Relaxed structures from a DFT study of an O vacancy near the interface of amorphous Al2O3 on amorphous SiO2

They can include metastable forms and reference structures, such as a clean host or a free molecule. Learned potentials proposed many of the starting structures, and made any amorphous part.

A periodic cell (Al52O147Si35), relaxed in r2SCAN:
234
Lattice="11 0 0 0 11 0 0 0 24.3453" pbc="T T T"
Al 2.5 2.799 0.035
Al 5.452 1.004 0.093
O 0.954 1.946 0.186
Si 7.031 7.417 0.225
O 3.957 8.871 0.24
O 3.05 6.073 0.299
O 4.142 2.146 0.405
Si 8.83 5.193 0.387
Al 5.95 4.821 0.565
O 2.169 10.51 0.567
Al 0.48 0.308 0.804
Al 10.518 2.846 0.776
O 7.606 4.351 1.117
Al 9.833 7.772 1.095
O 9.693 1.346 1.177
O 5.989 6.542 1.167
O 8.051 8.315 1.165
O 1.777 8.059 1.515
Al 3.677 10.176 1.513
O 9.479 6.075 1.613
O 5.11 0.196 1.689
O 2.565 3.473 1.708
Al 2.369 6.403 1.852
O 5.386 4.087 2.046
Al 4.152 2.888 2.109
O 10.857 3.523 2.365
Al 8.54 1.223 2.503
O 10.479 8.486 2.518
O 0.518 10.846 2.547
O 7.5 10.815 2.707
O 1.163 5.523 2.783
Al 7.41 9.069 2.78
Al 1.197 9.186 2.81
Al 10.293 5.16 2.923
Al 5.377 6.785 2.905
O 5.811 8.448 2.948
O 7.104 2.249 2.995
Al 7.095 4.106 2.964
Al 1.493 3.673 3.115
O 3.009 9.893 3.106
Al 5.93 0.846 3.209
O 3.616 6.519 3.178
O 4.404 1.971 3.593
O 8.722 4.408 3.643
O 1.61 2.003 3.9
O 6.304 5.594 3.897
Al 0.287 0.875 3.952
O 9.562 1.355 3.952
O 8.385 8.377 4.047
O 10.194 6.239 4.298
Al 10.173 7.969 4.275
O 2.732 4.09 4.36
O 0.948 8.537 4.45
Al 3.837 10.287 4.616
O 5.536 10.818 4.628
Al 3.006 5.768 4.745
Al 3.128 2.35 4.947
Al 9.12 5.174 5.306
Al 9.363 2.357 5.406
O 10.822 3.309 5.404
O 0.229 10.882 5.463
O 2.978 0.529 5.562
O 3.529 8.81 5.564
Al 6.193 5.934 5.727
O 4.37 5.717 5.802
Al 7.864 8.204 5.756
O 7.977 6.378 5.947
Al 1.838 8.338 5.921
O 8.329 3.644 6.021
O 1.958 6.597 6.088
O 6.08 7.726 6.134
O 7.951 10.027 6.073
Al 6.479 0.023 6.185
O 9.82 8.331 6.154
Al 9.673 10.402 6.43
Al 1.593 0.15 6.574
O 6.533 1.667 6.559
O 3.487 2.978 6.645
O 9.462 1.214 6.728
O 10.261 5.474 6.715
Al 4.696 8.529 6.85
Al 10.953 3.923 7.012
O 6.069 4.599 6.998
Al 7.075 3.167 7.129
Al 4.308 4.556 7.246
O 5.568 10 7.228
O 1.671 9.505 7.326
Al 9.787 6.913 7.596
O 1.251 1.453 7.688
O 1.519 4.241 7.67
Al 1.81 5.957 7.803
Al 2.496 2.814 8.233
O 10.102 10.463 8.173
Al 10.485 1.3 8.316
O 3.506 5.88 8.323
O 10.099 3.099 8.355
O 0.437 6.969 8.443
O 8.723 8.116 8.499
O 3.969 8.741 8.492
O 8.677 5.696 8.741
O 7.334 3.295 8.933
O 4.231 3.612 8.939
Al 2.404 9.373 9
Al 5.676 9.608 8.973
Al 8.9 9.709 9.211
Al 8.958 4.045 9.325
O 7.291 10.403 9.284
Al 7.706 7 9.406
O 6.19 7.935 9.639
O 5.018 0.107 9.702
Al 5.803 3.659 9.809
O 1.908 2.732 9.926
O 2.398 10.849 9.96
Al 3.685 5.354 10.124
O 10.808 1.027 10.16
O 1.727 5.459 10.186
Al 0.653 6.881 10.223
O 1.874 8.207 10.309
O 5.589 5.303 10.375
Al 6.639 0.648 10.486
Al 1.557 1.241 10.796
O 9.477 9.867 10.826
O 8.267 1.231 10.9
O 9.794 4.172 10.861
O 5.884 2.405 11.075
O 7.757 6.759 11.143
O 3.979 6.873 11.144
Al 3.998 10.82 11.105
Si 9.623 0.415 11.19
Al 5.838 6.981 11.247
O 10.299 7.259 11.176
Al 1.494 3.965 11.278
Si 2.895 7.982 11.64
O 3.312 4.157 11.662
O 3.658 9.323 11.894
O 5.797 10.91 11.922
O 3.06 0.979 12.062
Si 9.038 7.082 12.147
O 0.918 2.371 12.173
O 7.58 3.986 12.152
Si 9.159 4.295 12.349
Si 6.432 2.966 12.557
O 0.908 4.943 12.648
O 10.165 0.62 12.701
O 1.959 7.382 12.799
O 6.015 7.744 12.838
O 9.246 5.747 13.034
O 8.58 8.244 13.169
Si 10.758 2.017 13.289
O 5.322 3.883 13.298
Si 3.716 4.048 13.253
O 9.683 3.188 13.368
Si 6.094 0.252 13.477
O 6.861 1.698 13.47
Si 1.648 5.98 13.605
Si 3.241 1.13 13.693
Si 7.088 8.415 13.836
O 3.119 2.717 13.982
O 3.111 5.337 14.026
O 6.893 10.029 14.115
O 4.657 0.522 14.166
O 2.142 0.267 14.487
O 0.145 1.802 14.831
O 0.753 6.356 14.884
O 7.075 7.783 15.332
Si 1.074 0.745 15.609
O 0.254 10.505 16.19
Si 0.07 6.564 16.318
O 10.479 8.069 16.464
O 9.867 5.527 16.633
O 1.838 1.502 16.794
Si 6.911 7.908 16.933
O 5.476 7.247 17.324
Si 10.741 9.435 17.28
O 7.085 9.505 17.371
O 1.175 6.322 17.462
O 8.236 1.281 17.689
O 7.916 6.89 17.695
Si 8.906 5.639 17.943
O 3.218 8.223 17.878
O 1.56 3.773 18.041
O 8.219 4.139 18.06
O 9.464 10.009 18.065
Si 8.003 10.667 18.125
Si 1.847 2.208 18.227
Si 4.256 7.057 18.337
O 3.44 5.636 18.399
Si 1.848 5.296 18.496
O 0.791 9.15 18.459
Si 8.09 2.631 18.667
O 3.3 1.994 18.917
Si 2.29 8.973 18.956
O 0.785 1.445 19.219
O 2.921 10.417 19.205
O 6.609 2.382 19.308
O 9.748 6.103 19.265
O 7.363 10.85 19.617
Si 3.423 0.741 19.942
O 9.16 2.583 19.914
O 4.729 7.283 19.886
O 1.159 5.467 19.971
Si 6.433 1.047 20.224
O 4.934 0.526 20.338
O 2.308 8.066 20.306
Si 10.703 5.913 20.596
Si 0.865 1.286 20.849
Si 3.641 7.52 21.077
O 2.434 1.027 21.217
Si 9.783 3.146 21.313
O 9.867 4.746 21.388
O 10.954 0.123 21.476
O 0.322 2.665 21.466
O 6.792 1.45 21.721
O 9.983 8.807 21.91
O 3.412 6.215 21.977
O 4.205 8.742 21.974
Si 10.967 7.595 22.419
O 8.955 2.527 22.563
Si 10.084 10.281 22.556
O 1.455 8.165 22.821
O 8.619 10.926 22.782
Si 7.882 1.36 22.885
O 2.566 3.973 23.149
Si 3.504 5.272 23.299
Si 4.949 9.207 23.295
O 5.168 10.768 23.3
O 5.061 4.811 23.479
O 6.304 8.341 23.509
O 7.89 6.226 23.846
O 10.373 7.215 23.899
O 10.759 10.166 24.035
O 9.937 4.202 24.215
O 7.071 1.594 24.268
Al 2.112 8.798 24.265

A periodic cell (Al52O147Si35, charge +1, net moment 1 μB), relaxed in r2SCAN:
234
Lattice="11 0 0 0 11 0 0 0 24.3453" pbc="T T T"
Al 5.39 1.006 0.129
Al 2.48 2.859 0.148
Al 2.523 8.229 0.139
O 2.913 6.313 0.248
O 1.023 1.866 0.302
Si 7.093 7.362 0.312
Si 8.873 5.082 0.431
O 4.263 8.695 0.44
O 4.062 2.12 0.499
Al 5.951 4.758 0.609
O 2.381 10.219 0.594
Al 0.886 0.142 0.725
Al 10.498 2.708 0.855
O 9.497 1.351 1.162
O 7.615 4.322 1.166
O 6.004 6.485 1.198
O 7.97 8.223 1.409
Al 9.699 7.731 1.484
O 9.627 5.962 1.609
Al 3.831 10.025 1.64
O 5.154 0.191 1.737
O 2.595 3.614 1.789
O 1.854 7.911 1.751
Al 2.364 6.222 2.003
O 5.405 4.039 2.094
Al 4.139 2.882 2.203
O 10.898 3.441 2.396
O 0.614 10.782 2.458
Al 8.52 1.174 2.567
O 10.496 8.527 2.738
O 7.48 10.771 2.811
Al 1.268 9.115 2.934
Al 7.116 4.055 3.023
Al 10.316 5.058 3.013
O 1.156 5.432 2.976
Al 5.395 6.701 2.97
Al 7.315 9.04 2.969
O 7.106 2.214 3.068
O 5.715 8.395 3.061
Al 1.483 3.587 3.248
O 3.658 6.337 3.232
O 3.062 9.838 3.202
Al 5.93 0.831 3.288
O 4.424 1.937 3.653
O 8.754 4.327 3.68
Al 0.324 0.779 3.904
O 1.661 1.895 3.901
O 6.365 5.543 3.944
O 9.617 1.3 3.952
O 8.354 8.318 4.155
O 10.141 6.219 4.313
Al 10.205 7.943 4.433
O 2.744 3.983 4.464
O 1.019 8.454 4.567
Al 3.884 10.191 4.721
O 5.562 10.77 4.686
Al 3.016 5.665 4.849
Al 3.171 2.258 5.02
Al 9.433 2.337 5.386
O 10.883 3.325 5.355
Al 9.135 5.141 5.36
O 0.253 10.814 5.435
O 3.011 0.455 5.613
O 3.581 8.715 5.654
O 4.427 5.617 5.827
Al 6.233 5.877 5.792
Al 7.885 8.156 5.877
O 8.388 3.595 6.048
O 8.006 6.327 6.027
Al 1.899 8.239 6.031
O 7.983 9.992 6.138
O 2.008 6.502 6.189
O 6.11 7.657 6.23
O 9.849 8.294 6.222
Al 6.511 10.98 6.241
Al 9.701 10.391 6.452
Al 1.597 0.085 6.583
O 6.577 1.626 6.58
O 9.537 1.202 6.714
O 3.564 2.882 6.7
O 10.307 5.44 6.73
Al 0.022 3.897 6.998
Al 4.735 8.455 6.953
O 6.125 4.537 7.05
Al 7.138 3.112 7.16
Al 4.361 4.485 7.288
O 5.596 9.949 7.265
O 1.688 9.464 7.367
Al 9.831 6.859 7.647
O 1.279 1.407 7.682
O 1.591 4.176 7.662
Al 1.866 5.879 7.955
O 10.124 10.452 8.19
Al 10.528 1.282 8.332
Al 2.54 2.742 8.25
O 10.158 3.081 8.349
O 3.603 5.843 8.34
O 0.463 6.94 8.47
O 8.748 8.089 8.507
O 3.994 8.737 8.565
O 8.725 5.663 8.758
O 7.395 3.242 8.959
O 4.274 3.572 8.985
Al 2.426 9.38 9.03
Al 5.71 9.605 9.015
Al 8.93 9.681 9.23
Al 9.012 4.01 9.334
O 7.326 10.383 9.321
Al 7.734 6.964 9.402
O 6.221 7.903 9.609
O 5.063 0.136 9.699
Al 5.864 3.63 9.824
O 1.925 2.705 9.93
O 2.429 10.864 9.962
Al 3.758 5.305 10.128
O 1.767 5.44 10.084
O 10.837 1.016 10.174
Al 0.682 6.872 10.249
O 1.899 8.198 10.302
O 5.648 5.274 10.38
Al 6.676 0.654 10.507
Al 1.577 1.228 10.826
O 9.517 9.853 10.838
O 8.3 1.224 10.924
O 9.812 4.133 10.881
O 5.917 2.407 11.109
O 7.782 6.739 11.137
O 4.015 6.843 11.112
Al 4.035 10.846 11.095
Si 9.652 0.401 11.201
Al 1.505 3.952 11.238
Al 5.867 6.966 11.211
O 10.319 7.259 11.175
Si 2.961 7.981 11.595
O 3.31 4.154 11.664
O 3.73 9.318 11.824
O 5.812 10.935 11.935
O 3.078 0.972 12.068
Si 9.057 7.074 12.141
O 0.94 2.377 12.193
O 7.6 3.987 12.206
Si 9.183 4.287 12.372
O 0.899 5.009 12.524
Si 6.434 2.983 12.594
O 10.195 0.611 12.71
O 2.027 7.405 12.754
O 6.014 7.801 12.752
O 9.267 5.747 13.034
O 8.591 8.249 13.143
Si 10.778 2.006 13.306
O 5.306 3.904 13.309
Si 3.696 4.036 13.264
O 9.728 3.197 13.401
Si 6.1 0.265 13.493
O 6.849 1.718 13.518
Si 1.632 6.014 13.521
Si 3.245 1.106 13.7
Si 7.084 8.439 13.763
O 3.123 2.693 13.995
O 3.036 5.309 14.027
O 6.922 10.042 14.101
O 4.657 0.496 14.185
O 2.131 0.215 14.447
O 0.647 6.497 14.686
O 0.139 1.744 14.85
O 6.99 7.74 15.219
Si 1.072 0.663 15.588
Si 10.896 6.595 16.088
O 9.69 5.51 16.193
O 0.285 10.418 16.208
O 10.273 8.065 16.405
O 1.862 1.401 16.766
Si 6.85 7.9 16.806
O 1.029 6.358 17.209
O 7.12 9.472 17.236
O 5.376 7.434 17.271
Si 10.673 9.371 17.27
Si 8.714 5.457 17.491
O 7.761 6.755 17.503
O 8.162 1.224 17.593
O 1.795 3.89 17.557
O 7.981 3.989 17.609
Si 1.907 2.37 18.024
O 3.216 8.512 18.024
Si 7.96 10.629 18.041
O 9.446 10.026 18.081
Si 1.839 5.377 18.171
O 3.376 5.866 18.212
Si 4.201 7.259 18.321
Si 7.93 2.611 18.472
O 0.675 8.961 18.464
O 3.303 2.077 18.794
O 9.666 5.67 18.764
O 0.723 2.005 19.097
Si 2.141 9.083 19.076
O 6.476 2.314 19.168
O 2.453 10.627 19.366
O 7.228 10.79 19.5
O 1.111 5.376 19.643
O 8.985 2.813 19.728
Si 3.264 0.902 19.906
O 4.677 7.318 19.892
Si 10.601 5.909 20.049
Si 6.278 0.98 20.081
O 4.759 0.466 20.214
O 2.289 8.188 20.434
Si 0.756 1.664 20.679
O 10.94 0.296 21.005
O 2.317 1.467 21.136
Si 3.621 7.537 21.105
Si 9.506 3.43 21.152
O 9.829 5.009 21.184
O 10.943 2.756 21.531
O 6.631 1.328 21.593
O 3.321 6.193 21.949
O 10.05 9.091 21.928
O 4.262 8.592 22.157
Si 10.089 10.701 22.209
O 8.409 3.077 22.298
O 8.799 0.488 22.677
Si 7.686 1.692 22.725
O 1.542 8.271 23.065
Si 0.029 8.704 23.172
O 2.449 4.058 23.289
Si 3.416 5.331 23.311
Si 5.091 9.132 23.399
O 5.196 10.701 23.386
O 6.499 8.331 23.545
O 4.944 4.864 23.594
O 0.011 10.406 23.642
O 8.029 6.223 23.936
O 6.875 1.821 24.112
O 9.939 4.055 24.23
O 10.276 7.876 24.26

A periodic cell (Al52O147Si35, charge +2), relaxed in r2SCAN:
234
Lattice="11 0 0 0 11 0 0 0 24.3453" pbc="T T T"
Al 5.317 1.05 0.174
Al 2.459 2.952 0.22
Al 2.538 8.262 0.17
O 1.01 1.949 0.341
O 2.913 6.349 0.268
Si 7.094 7.424 0.319
Si 8.886 5.161 0.445
O 4.275 8.73 0.435
O 4.011 2.172 0.574
Al 5.962 4.809 0.637
O 2.416 10.265 0.629
Al 0.952 0.222 0.771
Al 10.473 2.79 0.884
O 9.428 1.464 1.148
O 7.636 4.391 1.179
O 6.008 6.54 1.199
Al 9.715 7.836 1.435
O 7.972 8.287 1.409
O 9.676 6.062 1.581
Al 3.868 10.021 1.694
O 5.153 0.225 1.763
O 2.591 3.754 1.827
O 1.853 7.94 1.766
Al 2.367 6.24 2.038
O 5.416 4.094 2.118
Al 4.119 2.977 2.268
O 10.898 3.535 2.402
O 0.621 10.84 2.472
Al 8.513 1.244 2.588
O 10.494 8.593 2.725
O 7.479 10.838 2.824
Al 1.27 9.159 2.948
Al 10.315 5.154 3.022
O 1.154 5.505 3.049
Al 5.398 6.767 2.984
O 5.693 8.475 3.014
Al 7.308 9.108 2.972
O 7.103 2.279 3.096
Al 7.121 4.117 3.052
O 3.054 9.87 3.23
Al 5.928 0.891 3.316
Al 1.457 3.657 3.312
O 3.669 6.386 3.251
O 4.429 1.994 3.681
O 8.761 4.404 3.678
Al 0.338 0.831 3.926
O 9.635 1.363 3.949
O 1.674 1.949 3.89
O 6.374 5.616 3.955
O 8.337 8.379 4.158
O 10.117 6.298 4.323
Al 10.189 8.016 4.431
O 2.762 4.03 4.484
O 1.008 8.498 4.572
Al 3.879 10.239 4.746
O 5.557 10.813 4.7
Al 3.024 5.716 4.876
Al 3.178 2.304 5.047
Al 9.45 2.384 5.398
O 10.913 3.36 5.356
Al 9.128 5.205 5.369
O 0.26 10.861 5.445
O 3.004 0.505 5.628
O 3.572 8.758 5.665
Al 6.236 5.931 5.812
O 4.436 5.663 5.85
Al 7.885 8.213 5.889
O 8.4 3.644 6.045
Al 1.887 8.279 6.039
O 8.008 6.385 6.055
O 2.014 6.545 6.207
O 6.107 7.714 6.216
O 9.846 8.361 6.222
O 7.979 10.045 6.151
Al 6.507 0.028 6.261
Al 9.701 10.431 6.461
Al 1.596 0.122 6.605
O 6.581 1.678 6.574
O 9.544 1.247 6.719
O 3.575 2.924 6.721
O 10.315 5.483 6.725
Al 0.029 3.94 7.005
Al 4.732 8.498 6.957
O 6.141 4.583 7.06
Al 7.152 3.156 7.168
Al 4.38 4.521 7.311
O 5.593 9.991 7.281
O 1.688 9.498 7.378
O 1.284 1.448 7.696
O 1.596 4.215 7.674
Al 9.834 6.887 7.661
Al 1.881 5.914 7.973
O 10.129 10.494 8.195
Al 10.532 1.323 8.342
Al 2.545 2.78 8.263
O 10.164 3.123 8.356
O 3.615 5.867 8.362
O 0.469 6.964 8.488
O 8.756 8.116 8.515
O 4.002 8.756 8.574
O 8.739 5.693 8.773
O 7.401 3.269 8.97
O 4.29 3.601 9.01
Al 2.433 9.397 9.036
Al 5.723 9.618 9.03
Al 8.945 9.707 9.235
Al 9.014 4.039 9.35
O 7.339 10.396 9.33
Al 7.748 6.994 9.422
O 6.231 7.921 9.644
O 5.083 0.151 9.717
O 1.935 2.734 9.94
Al 5.877 3.632 9.861
O 2.44 10.879 9.967
Al 3.78 5.318 10.146
O 1.781 5.462 10.111
O 10.85 1.044 10.18
Al 0.695 6.894 10.267
O 1.916 8.216 10.314
O 5.669 5.276 10.422
Al 6.694 0.653 10.531
Al 1.591 1.249 10.821
O 9.539 9.869 10.841
O 8.316 1.241 10.927
O 9.784 4.149 10.909
O 5.937 2.399 11.141
O 4.04 6.859 11.121
Al 4.047 10.852 11.093
Si 9.667 0.418 11.202
O 7.803 6.761 11.157
O 10.342 7.278 11.21
Al 1.523 3.97 11.255
Al 5.89 6.962 11.25
Si 2.986 7.995 11.598
O 3.324 4.164 11.693
O 3.748 9.334 11.843
O 3.113 1.01 12.044
O 5.85 10.899 11.954
O 0.953 2.386 12.202
Si 9.075 7.092 12.165
O 7.593 3.981 12.292
Si 9.174 4.3 12.405
O 0.91 5.017 12.549
Si 6.441 2.948 12.642
O 10.197 0.626 12.715
O 2.064 7.41 12.762
O 6.032 7.718 12.841
O 9.272 5.764 13.06
O 8.601 8.263 13.174
Si 10.784 2.019 13.305
Si 3.696 4.016 13.292
O 9.753 3.222 13.432
O 5.3 3.847 13.365
Si 6.096 0.215 13.521
Si 1.665 6.025 13.523
O 6.856 1.668 13.554
Si 3.242 1.095 13.675
Si 7.104 8.382 13.832
O 3.097 2.674 14.014
O 3.044 5.295 14.063
O 4.639 0.476 14.186
O 6.86 9.974 14.188
O 2.093 0.167 14.34
O 0.695 6.558 14.688
O 0.126 1.725 14.857
O 7.121 7.639 15.291
Si 1.09 0.629 15.516
O 9.714 5.487 16.078
Si 10.902 6.607 16.056
O 0.323 10.43 16.251
O 10.268 8.06 16.44
O 2.001 1.407 16.596
Si 6.995 7.737 16.881
O 1.006 6.33 17.213
O 7.237 9.296 17.346
Si 10.712 9.365 17.296
O 7.907 3.837 17.416
Si 8.783 5.229 17.371
O 5.514 7.293 17.355
O 8.109 1.097 17.551
O 1.827 3.882 17.61
O 7.927 6.582 17.611
Si 1.966 2.314 17.883
Si 1.891 5.401 18.139
O 3.374 8.57 18.086
Si 7.985 10.527 18.099
O 3.403 5.908 18.209
O 9.518 10.026 18.174
Si 7.736 2.496 18.318
Si 4.299 7.258 18.368
O 0.769 8.91 18.426
O 9.915 4.996 18.538
O 3.307 2.002 18.731
O 0.698 1.837 18.845
O 6.271 2.187 18.971
Si 2.206 9.056 19.093
O 2.395 10.601 19.5
O 7.174 10.755 19.519
O 8.631 2.768 19.702
O 1.196 5.426 19.678
Si 3.209 0.915 19.919
Si 10.7 4.941 19.907
O 4.742 7.275 19.944
Si 6.203 0.957 20.048
O 4.684 0.491 20.335
Si 0.681 1.852 20.45
O 2.328 8.127 20.423
O 10.907 3.334 20.728
O 2.182 1.641 21.023
Si 9.176 3.469 21.035
O 9.472 5.092 21.004
Si 3.668 7.538 21.134
O 10.644 0.906 21.236
O 6.667 1.476 21.486
O 10.256 9.327 21.812
O 3.343 6.211 21.984
O 4.284 8.64 22.145
Si 10.047 10.868 22.303
O 8.581 2.902 22.381
O 8.603 0.314 22.793
Si 7.616 1.617 22.756
O 1.579 8.366 23.081
Si 0.09 8.863 23.146
O 2.434 4.097 23.303
Si 3.424 5.358 23.35
Si 5.097 9.187 23.401
O 5.194 10.762 23.384
O 6.506 8.39 23.541
O 4.944 4.871 23.626
O 0.037 10.559 23.661
O 8.039 6.289 23.938
O 6.773 1.893 24.082
O 9.949 4.137 24.218
O 10.225 8.067 24.18

A periodic cell (Al52O147Si35, charge +2), relaxed in HSE06:
234
Lattice="11 0 0 0 11 0 0 0 24.3453" pbc="T T T"
Al 5.354 1.003 0.153
Al 2.469 2.876 0.18
Al 2.513 8.233 0.175
O 1.01 1.879 0.312
O 2.894 6.318 0.267
Si 7.083 7.381 0.33
O 4.248 8.701 0.442
O 4.05 2.138 0.525
Si 8.848 5.096 0.458
Al 5.924 4.787 0.639
O 2.371 10.217 0.62
Al 0.891 0.159 0.758
Al 10.482 2.724 0.871
O 9.477 1.371 1.169
O 7.587 4.339 1.176
O 5.993 6.508 1.209
O 7.962 8.239 1.421
Al 9.684 7.739 1.518
O 9.62 5.969 1.618
O 5.135 0.191 1.749
Al 3.825 10.015 1.67
O 2.579 3.633 1.807
O 1.854 7.917 1.78
Al 2.354 6.227 2.034
O 5.386 4.061 2.116
Al 4.121 2.906 2.235
O 10.891 3.463 2.396
O 0.61 10.799 2.478
Al 8.507 1.193 2.58
O 10.495 8.544 2.752
O 7.465 10.793 2.814
Al 7.1 4.072 3.043
Al 10.304 5.066 3.031
O 1.144 5.441 2.999
Al 5.388 6.721 2.992
O 5.701 8.416 3.049
Al 1.262 9.129 2.958
Al 7.299 9.065 2.983
O 7.09 2.231 3.07
O 3.654 6.348 3.247
O 3.049 9.851 3.224
Al 5.917 0.847 3.298
Al 1.466 3.604 3.276
O 4.413 1.945 3.664
O 8.742 4.337 3.686
Al 0.316 0.797 3.922
O 1.648 1.916 3.918
O 9.613 1.323 3.954
O 6.361 5.564 3.952
O 8.345 8.344 4.157
O 10.115 6.243 4.307
Al 10.196 7.963 4.448
O 2.75 3.995 4.466
O 1.008 8.47 4.586
Al 3.875 10.218 4.739
O 5.553 10.788 4.694
Al 3.02 5.675 4.865
Al 3.163 2.274 5.035
O 10.871 3.374 5.336
Al 9.429 2.375 5.378
Al 9.125 5.167 5.368
O 0.247 10.83 5.444
O 2.998 0.478 5.624
O 3.579 8.742 5.667
O 4.431 5.631 5.835
Al 6.23 5.898 5.805
Al 7.884 8.178 5.881
O 7.996 6.351 6.032
Al 1.901 8.258 6.042
O 8.389 3.623 6.056
O 7.982 10.017 6.136
Al 6.511 0.003 6.245
O 2.016 6.521 6.19
O 6.108 7.68 6.228
O 9.834 8.31 6.226
Al 9.69 10.43 6.452
Al 1.586 0.101 6.595
O 6.589 1.647 6.572
O 9.545 1.24 6.702
O 3.558 2.904 6.71
O 10.305 5.471 6.725
Al 0.007 3.924 6.99
Al 4.741 8.483 6.956
O 6.123 4.551 7.051
Al 7.139 3.131 7.161
Al 4.363 4.5 7.295
O 5.604 9.972 7.272
O 1.691 9.483 7.376
Al 9.833 6.884 7.648
O 1.274 1.431 7.683
O 1.577 4.194 7.657
Al 1.866 5.892 7.95
Al 2.526 2.767 8.245
O 10.11 10.492 8.184
Al 10.525 1.313 8.325
O 10.152 3.108 8.345
O 3.597 5.854 8.336
O 0.47 6.952 8.468
O 8.762 8.112 8.514
O 4.004 8.759 8.567
O 8.733 5.69 8.756
O 7.395 3.267 8.956
O 4.276 3.599 8.993
Al 2.437 9.398 9.033
Al 5.716 9.619 9.019
Al 8.934 9.705 9.23
Al 9.007 4.037 9.329
O 7.326 10.391 9.336
Al 7.748 6.989 9.4
O 6.23 7.912 9.598
O 5.072 0.15 9.704
Al 5.868 3.648 9.825
O 1.934 2.722 9.929
O 2.433 10.882 9.963
Al 3.765 5.315 10.114
O 1.772 5.453 10.086
O 10.839 1.04 10.168
Al 0.689 6.886 10.243
O 1.905 8.212 10.3
O 5.652 5.289 10.38
Al 6.679 0.664 10.511
Al 1.576 1.244 10.815
O 9.532 9.875 10.832
O 8.3 1.233 10.92
O 9.783 4.149 10.884
O 5.933 2.431 11.115
O 7.791 6.755 11.132
O 4.021 6.854 11.097
Al 4.034 10.862 11.087
Si 9.656 0.421 11.19
Al 1.524 3.966 11.233
Al 5.87 6.976 11.186
O 10.332 7.272 11.178
Si 2.975 7.994 11.579
O 3.317 4.168 11.673
O 3.739 9.33 11.807
O 5.805 10.962 11.938
O 3.078 0.98 12.071
Si 9.064 7.087 12.131
O 0.948 2.392 12.187
O 7.598 4.009 12.258
Si 9.18 4.304 12.378
O 0.912 5.024 12.516
Si 6.434 2.996 12.604
O 10.194 0.636 12.699
O 6.013 7.823 12.72
O 2.058 7.419 12.754
O 9.277 5.768 13.034
O 8.59 8.257 13.138
Si 10.783 2.023 13.29
O 5.302 3.902 13.328
Si 3.697 4.037 13.267
O 9.752 3.227 13.409
Si 6.098 0.284 13.49
O 6.847 1.732 13.529
Si 1.657 6.026 13.495
Si 3.254 1.113 13.695
Si 7.077 8.462 13.72
O 3.122 2.696 14
O 3.035 5.307 14.04
O 6.923 10.056 14.086
O 4.661 0.508 14.195
O 2.15 0.216 14.452
O 0.668 6.518 14.664
O 0.139 1.735 14.838
O 6.951 7.76 15.181
Si 1.069 0.651 15.56
Si 10.902 6.609 16.039
O 9.701 5.511 16.169
O 0.303 10.391 16.183
O 10.275 8.053 16.416
O 1.819 1.377 16.778
Si 6.829 7.957 16.751
O 1.018 6.329 17.181
O 7.144 9.512 17.182
O 5.376 7.516 17.285
Si 10.684 9.374 17.255
Si 8.655 5.491 17.389
O 7.726 6.778 17.436
O 8.19 1.259 17.585
O 1.833 3.87 17.551
O 7.989 4.019 17.606
Si 1.919 2.341 18.018
O 3.195 8.523 18.041
Si 7.978 10.653 18.001
Si 1.921 5.376 18.054
O 9.46 10.05 18.051
O 3.421 5.886 18.163
Si 4.214 7.304 18.33
Si 7.936 2.629 18.457
O 0.662 8.953 18.472
O 9.605 5.804 18.715
O 3.311 2.045 18.779
O 0.739 2.054 19.123
Si 2.122 9.078 19.099
O 6.511 2.33 19.185
O 2.435 10.616 19.411
O 7.237 10.797 19.451
O 1.14 5.382 19.573
O 9.024 2.897 19.696
Si 10.598 5.429 19.822
Si 3.278 0.887 19.907
O 4.657 7.312 19.902
Si 6.293 0.968 20.062
O 4.776 0.459 20.182
O 2.268 8.155 20.437
Si 0.784 1.646 20.691
O 10.954 0.295 21.018
O 2.342 1.476 21.134
O 9.885 4.967 21.145
Si 3.612 7.535 21.129
Si 9.489 3.351 21.191
O 10.947 2.742 21.533
O 6.655 1.28 21.573
O 10.087 9.081 21.944
O 3.304 6.19 21.962
O 4.263 8.597 22.153
Si 10.111 10.69 22.228
O 8.378 3.045 22.291
O 8.819 0.484 22.668
Si 7.667 1.642 22.741
O 1.541 8.271 23.091
Si 0.039 8.717 23.222
O 2.441 4.063 23.304
Si 3.403 5.339 23.34
Si 5.076 9.141 23.411
O 5.162 10.711 23.389
O 4.931 4.88 23.613
O 6.486 8.348 23.559
O 0.018 10.416 23.657
O 8.02 6.241 23.952
O 6.853 1.786 24.104
O 9.893 4.058 24.228
O 10.269 7.895 24.292
